Relaxed point defects in LaNi4Si (Cmmm)

Each is one defect in a periodic cell, named by the atoms that it adds and removes. Nearby atoms may have rearranged, and its site needn't be the most stable one. Unless it was free, the lattice is the bulk crystal's, which may come from another functional.

One interstitial C atom (CLa3Ni12Si3), relaxed in r2SCAN with the lattice free:
19
Lattice="-2.7396 -4.183 -3.9115 -2.7395 4.183 -3.9116 10.924 -0.0001 3.9347" pbc="T T T"
Si -2.65 0.059 -5.817
Ni -0.01 -2.819 -3.877
Ni -2.522 -1.36 -3.895
Ni 2.502 -1.36 -3.86
La -0.01 0.03 -3.877
La 5.456 -0.07 -3.804
Ni 4.055 2.016 -1.985
Ni 1.474 2.112 -1.984
C 5.452 -2.415 -1.91
Ni 1.247 -2.071 -1.859
Ni 3.709 -2.028 -1.948
Si 2.631 0.059 -1.938
Ni -0.989 2.155 -1.895
Ni 6.85 2.016 -1.835
Ni 5.518 -2.947 -0.085
Ni 2.73 -1.202 0.034
La 5.449 -0.07 -0.016
Ni 8.126 1.236 0.177
Si 8.192 -0.306 2.001
